Relaxed point defects in YB4 (P4/mbm)

Each is one defect in a periodic cell, named by the atoms that it adds and removes. Nearby atoms may have rearranged, and its site needn't be the most stable one. Unless it was free, the lattice is the bulk crystal's, which may come from another functional.

One interstitial B atom (B65Y16), relaxed in r2SCAN with the lattice free:
81
Lattice="-7.0971 -7.0971 0 -7.1001 7.1001 0 7.0986 -0.0015 -8.0949" pbc="T T T"
Y -1.287 -4.86 -8.092
Y 1.306 -2.267 -8.092
B -3.572 -3.558 -7.287
B -7.089 -0.024 -7.287
B 0.003 0.018 -7.287
B -3.531 3.535 -7.287
B -0.637 4.18 -6.872
B -3.302 -4.804 -6.087
B 0.638 -4.192 -6.087
B -4.831 -3.788 -6.087
B -2.31 -3.291 -6.087
B -0.612 -2.942 -6.087
B -3.819 -2.304 -6.087
B -7.372 -1.311 -6.087
B -0.263 -1.244 -6.087
B -4.156 -0.625 -6.087
B 2.935 -0.622 -6.087
B -5.844 -0.319 -6.087
B 1.25 -0.252 -6.087
B -8.348 0.236 -6.087
B -1.251 0.264 -6.087
B -2.929 0.601 -6.087
B 4.165 0.607 -6.087
B -6.819 1.215 -6.087
B 0.234 1.277 -6.087
B -3.235 2.289 -6.087
B 0.549 2.994 -6.087
B -4.769 3.265 -6.087
B -2.244 3.818 -6.087
B -3.79 4.794 -6.087
B -0.637 4.18 -5.302
B -3.572 -3.558 -4.887
B -7.089 -0.024 -4.887
B 0.003 0.018 -4.887
B -3.531 3.535 -4.887
Y -1.287 -4.86 -4.083
Y 1.306 -2.267 -4.083
Y -2.232 -1.323 -4.072
Y -4.838 1.283 -4.08
Y -4.839 -5.812 -4.031
Y -9.358 -1.293 -4.005
Y -5.763 -2.239 -3.917
Y -1.316 2.208 -3.917
B -3.553 -3.564 -3.242
B -7.092 -0.031 -3.244
B 0.01 -0.001 -3.242
B -3.524 3.538 -3.244
B -2.29 -3.292 -2.069
B -0.262 -1.264 -2.069
B -6.812 1.231 -2.068
B -6.472 2.918 -2.092
B -4.785 3.257 -2.068
B -7.708 4.153 -2.147
B -3.271 -4.813 -2.048
B -6.47 -4.181 -1.987
B -4.784 -3.841 -2.011
B -3.812 -2.318 -2.036
B -7.361 -1.263 -2.01
B -11.26 -0.633 -2.038
B -4.162 -0.634 -2.042
B -5.84 -0.282 -2.032
B 1.258 -0.283 -2.048
B -8.335 0.259 -2.043
B -1.236 0.258 -2.036
B -10.019 0.609 -2.038
B -2.92 0.607 -2.042
B 0.287 1.23 -2.011
B -3.272 2.286 -2.032
B -2.292 3.806 -2.01
B -3.814 4.78 -2.043
B -7.706 -2.945 -1.932
B -3.522 -3.561 -0.836
B -7.089 0 -0.837
B 0.006 -0.032 -0.836
B -3.554 3.535 -0.837
Y -8.414 2.21 -0.163
Y -5.764 4.86 -0.163
Y -2.26 -1.295 -0.075
Y -9.33 -1.321 -0.007
Y -11.936 1.285 0.001
Y -4.841 1.286 -0.048
